Relaxed point defects in BeZnSi2P4 (I-4)

Each is one defect in a periodic cell, named by the atoms that it adds and removes. Nearby atoms may have rearranged, and its site needn't be the most stable one. Unless it was free, the lattice is the bulk crystal's, which may come from another functional.

One interstitial Se atom (Be6P24SeSi12Zn6, charge -2), loosely relaxed in r2SCAN:
49
Lattice="2.6212 -7.8637 -5.1781 2.6212 7.8637 -5.1781 7.8637 -2.6212 5.1781" pbc="T T T"
Zn 5.163 -2.553 -7.691
Zn 5.144 2.719 -7.677
Si 7.77 0.002 -7.636
P 6.559 -3.82 -6.373
P 9.087 -1.354 -6.44
P 3.768 -1.275 -6.362
P 6.49 1.303 -6.358
P 3.692 3.978 -6.392
Be 7.828 2.547 -5.166
Si 5.25 -5.176 -5.143
Be 7.86 -2.584 -5.127
Si 5.129 0.026 -5.118
Si 5.1 5.164 -5.113
Be 2.805 -7.602 -4.977
P 9.342 1.302 -4.21
P 3.89 -3.85 -3.895
P 9.203 -3.865 -3.943
P 6.452 -1.345 -3.895
P 11.776 -1.32 -3.853
P 3.776 1.371 -3.924
P 6.5 3.78 -3.859
P 3.911 6.646 -3.851
P 6.424 -6.659 -3.838
Zn 8.024 -0.079 -2.791
Zn 7.849 -5.257 -2.605
Si 10.443 -2.595 -2.562
Zn 2.498 -0.04 -2.565
Si 5.026 2.638 -2.564
Si 5.176 -2.613 -2.539
Si 10.172 2.65 -2.467
Zn 7.891 5.178 -2.527
P 8.044 2.048 -1.981
P 9.255 -6.587 -1.288
P 6.428 -3.945 -1.242
P 3.813 -1.429 -1.205
P 9.169 -1.347 -1.238
P 1.287 1.432 -1.218
P 9.528 4.345 -1.032
Se 5.729 1.37 -0.859
Si 7.923 -7.962 -0.117
Si 7.81 -2.656 0.009
Be 10.384 0.012 -0.011
Si 8.166 2.909 0.006
Be 10.391 -5.245 0.052
Be 4.89 -0.294 0.2
P 6.543 -1.274 1.247
P 9.017 -4.048 1.293
P 9.187 1.301 1.254
Si 7.881 0.04 2.545

One interstitial Se atom (Be6P24SeSi12Zn6), loosely relaxed in r2SCAN:
49
Lattice="2.6212 -7.8637 -5.1781 2.6212 7.8637 -5.1781 7.8637 -2.6212 5.1781" pbc="T T T"
Zn 5.195 -2.658 -7.776
Zn 5.212 2.644 -7.774
Si 7.694 -0.058 -7.646
P 6.621 -3.941 -6.429
P 3.836 -1.301 -6.438
P 9.061 -1.305 -6.39
P 6.514 1.3 -6.358
P 3.791 3.938 -6.445
Be 2.661 -7.759 -5.16
Si 5.217 -5.237 -5.177
Be 7.841 -2.63 -5.156
Si 5.159 0.001 -5.156
Be 7.813 2.641 -5.192
P 6.484 3.99 -4.061
P 3.912 -3.858 -3.955
P 6.467 -1.398 -3.953
P 11.76 -1.337 -3.951
P 9.209 1.405 -4.014
P 9.197 -3.843 -3.933
P 3.908 1.4 -3.93
P 3.858 6.622 -3.934
P 6.303 -6.661 -3.77
Zn 7.977 -0.153 -2.756
Si 5.244 2.751 -2.733
Zn 7.833 -5.238 -2.598
Si 5.194 -2.628 -2.579
Si 10.478 -2.593 -2.596
Zn 2.573 0.053 -2.602
Zn 7.801 5.186 -2.528
P 7.018 1.724 -1.839
P 9.233 -6.566 -1.296
P 6.444 -3.93 -1.254
P 3.883 -1.339 -1.287
P 1.229 1.374 -1.254
P 9.221 -1.335 -1.23
P 9.357 4.05 -1.222
Si 7.869 -7.843 -0.052
Si 2.505 -2.578 -0.071
Se 5.676 1.391 -0.112
Si 7.976 2.743 -0.06
Be 10.469 -5.252 -0.028
Si 7.844 -2.668 -0.013
Be 10.449 0.005 -0.008
Be 4.923 -0.467 0.338
P 9.182 -4.004 1.207
P 9.124 1.238 1.176
P 6.584 -1.41 1.31
Si 7.834 0 2.536
Si 7.857 -5.202 2.571

One interstitial Se atom (Be6P24SeSi12Zn6, charge +2), loosely relaxed in r2SCAN:
49
Lattice="2.6212 -7.8637 -5.1781 2.6212 7.8637 -5.1781 7.8637 -2.6212 5.1781" pbc="T T T"
Zn 5.32 -2.648 -7.706
Si 7.733 -0.017 -7.644
P 3.92 -1.315 -6.41
P 9.122 -1.268 -6.411
P 3.801 3.885 -6.406
P 6.696 -3.962 -6.333
P 6.557 1.317 -6.335
Be 2.652 -2.598 -5.201
Be 7.873 2.613 -5.166
Be 2.705 -7.787 -5.144
Si 5.175 -5.116 -5.12
Be 7.931 -2.609 -5.145
Si 5.232 -0.007 -5.129
Be 2.639 2.577 -5.141
Si 5.128 5.162 -5.148
P 9.268 -3.866 -3.95
P 9.265 1.397 -3.999
P 3.89 -3.78 -3.9
P 6.553 -1.383 -3.92
P 11.83 -1.354 -3.949
P 3.96 1.355 -3.876
P 6.545 3.879 -3.941
P 3.923 6.615 -3.912
P 6.24 -6.459 -3.735
Zn 8.072 -0.127 -2.743
Zn 2.626 -5.224 -2.57
Zn 7.92 -5.239 -2.609
Si 5.269 -2.614 -2.573
Si 10.578 -2.634 -2.599
Zn 2.571 0.02 -2.611
Si 5.257 2.639 -2.579
P 6.983 1.541 -1.516
P 9.291 -6.56 -1.272
P 6.488 -3.943 -1.251
P 3.793 -1.485 -1.306
P 9.325 -1.362 -1.25
P 9.398 4.081 -1.306
P 1.336 1.368 -1.176
Si 7.977 -2.734 -0.112
Si 7.931 -7.853 -0.03
Be 4.2 0.028 -0.021
Si 8.117 2.802 -0.003
Se 6.189 0.526 0.35
P 9.216 -4.027 1.212
P 9.274 1.266 1.238
P 6.88 -1.421 1.344
Si 7.911 -5.238 2.577
Zn 5.205 -2.576 2.573
Si 8.032 0.047 2.661

One interstitial Se atom (Be6P24SeSi12Zn6, charge +1, atomic moments summing to 0.5 μB), relaxed in r2SCAN:
49
Lattice="2.6212 -7.8637 -5.1781 2.6212 7.8637 -5.1781 7.8637 -2.6212 5.1781" pbc="T T T"
Zn 5.279 -2.628 -7.714
Si 7.762 0.005 -7.669
P 3.898 -1.292 -6.401
P 9.099 -1.259 -6.385
P 6.565 1.326 -6.35
P 3.795 3.904 -6.413
P 6.665 -3.92 -6.343
Be 2.682 -2.641 -5.189
Be 2.616 2.601 -5.155
Si 5.12 5.214 -5.185
Be 2.697 -7.779 -5.136
Si 5.23 -5.16 -5.116
Be 7.903 -2.592 -5.125
Si 5.226 0.014 -5.13
P 9.267 1.404 -4.011
P 6.505 3.919 -3.99
P 9.236 -3.86 -3.931
P 3.94 -3.821 -3.897
P 6.535 -1.361 -3.903
P 11.804 -1.351 -3.932
P 3.937 1.389 -3.901
P 3.914 6.63 -3.905
P 6.358 -6.523 -3.784
Zn 8.031 -0.069 -2.73
Zn 7.92 -5.256 -2.597
Zn 2.619 -5.214 -2.571
Si 5.261 -2.608 -2.551
Si 10.531 -2.617 -2.574
Zn 2.559 0.047 -2.628
Si 5.215 2.716 -2.621
Zn 7.756 5.221 -2.536
P 6.948 1.72 -1.646
P 9.304 -6.567 -1.27
P 3.787 -1.433 -1.327
P 9.379 4.063 -1.259
P 6.499 -3.932 -1.237
P 9.266 -1.34 -1.229
P 1.334 1.37 -1.165
Si 7.933 -7.841 -0.032
Be 5.245 -5.232 0.004
Si 7.97 -2.744 -0.025
Be 4.435 -0.061 0.023
Si 8.052 2.779 0.007
Se 6.455 0.267 0.13
P 9.252 -4.069 1.214
P 9.249 1.266 1.244
P 6.863 -1.566 1.516
Si 7.898 -5.225 2.58
Si 8.004 0.019 2.652

One interstitial Se atom (Be12P48SeSi24Zn12, charge -1, atomic moments summing to 0.3 μB), relaxed in r2SCAN:
97
Lattice="-7.8637 -7.8637 -5.1781 7.8637 -7.8637 -5.1781 5.2425 -5.2425 10.3562" pbc="T T T"
Zn 0.001 -13.097 -7.768
P 3.969 -11.784 -6.553
P 1.395 -14.47 -6.491
P -1.422 -11.785 -6.457
Be 2.97 -13.377 -5.528
Si -0.208 -10.313 -5.289
Be 2.615 -18.339 -5.158
Si 0.022 -15.707 -5.169
Si 5.231 -10.508 -5.183
Be 2.597 -7.865 -5.174
Be 7.854 -7.878 -5.166
P 4.089 -14.512 -3.99
P -1.293 -14.325 -3.951
P -6.543 -9.15 -3.957
P -1.451 -8.974 -3.972
P 1.287 -6.634 -3.95
P 6.526 -11.869 -3.931
P 3.941 -9.099 -3.945
P -3.988 -6.604 -3.95
P 6.533 -6.615 -3.928
Se 2.249 -12.535 -3.76
P 0.506 -11.185 -3.422
Zn -2.542 -5.299 -2.659
Zn 2.608 -15.695 -2.579
Si 5.239 -13.129 -2.594
Zn -2.606 -10.505 -2.596
Zn 7.848 -10.485 -2.58
Si -5.237 -7.918 -2.624
Si -0.003 -7.886 -2.613
Si 5.238 -7.858 -2.579
Zn 2.606 -5.265 -2.591
Si -0.156 -13.098 -2.451
Zn 2.795 -10.348 -2.389
P 3.981 -17.039 -1.231
P 1.196 -14.415 -1.193
P 6.486 -14.401 -1.227
P -3.99 -9.195 -1.241
P 1.232 -9.142 -1.173
P 6.493 -9.144 -1.222
P -1.216 -6.593 -1.245
P 3.98 -6.563 -1.236
P 1.231 -3.957 -1.231
P -1.388 -11.841 -1.096
P 4.073 -11.824 -1.142
Be 5.224 -15.715 0.001
Si 2.618 -13.118 0.012
Si 7.863 -13.097 0.008
Be 0.002 -10.539 0.029
Si -2.508 -7.987 -0.029
Si 2.599 -7.829 0.038
Be -0.006 -5.254 0.016
Be 5.23 -5.239 -0.007
Si 2.618 -2.654 -0.016
Be 5.279 -10.461 0.055
P 1.287 -16.985 1.238
P 6.539 -16.96 1.233
P 3.904 -14.492 1.246
P 9.146 -14.481 1.249
P 3.913 -4.011 1.243
P 1.33 -11.749 1.258
P 6.585 -11.711 1.262
P -1.268 -9.316 1.278
P 3.905 -9.217 1.252
P 9.166 -9.223 1.251
P 1.312 -6.465 1.284
Si 2.583 -15.735 2.565
Si 7.851 -15.737 2.576
Zn -0.026 -13.114 2.587
Zn 5.24 -13.096 2.572
Zn 10.44 -13.123 2.645
Si -2.643 -10.495 2.611
Si 2.618 -10.476 2.589
Si 7.876 -10.466 2.605
Zn -0.004 -7.866 2.611
Zn 5.244 -7.834 2.592
Si 2.615 -5.228 2.62
P 1.348 -14.437 3.925
P 6.61 -14.421 3.922
P 3.856 -11.778 3.925
P 1.364 -9.196 3.949
P 6.614 -9.169 3.929
P -1.4 -11.797 3.953
P 9.084 -11.778 3.969
P 3.835 -6.552 3.962
P 1.369 -3.924 3.954
Be 2.532 -13.02 5.134
Si -0.035 -10.478 5.176
Si 5.257 -10.491 5.15
Si 10.473 -10.483 5.188
Be 2.601 -7.875 5.185
Be 7.835 -7.859 5.204
Si 5.141 -5.267 5.278
P 3.969 -9.117 6.39
P 6.496 -6.634 6.45
P 3.867 -3.866 6.494
Si 5.231 -7.89 7.792
P 3.985 -6.582 9.134
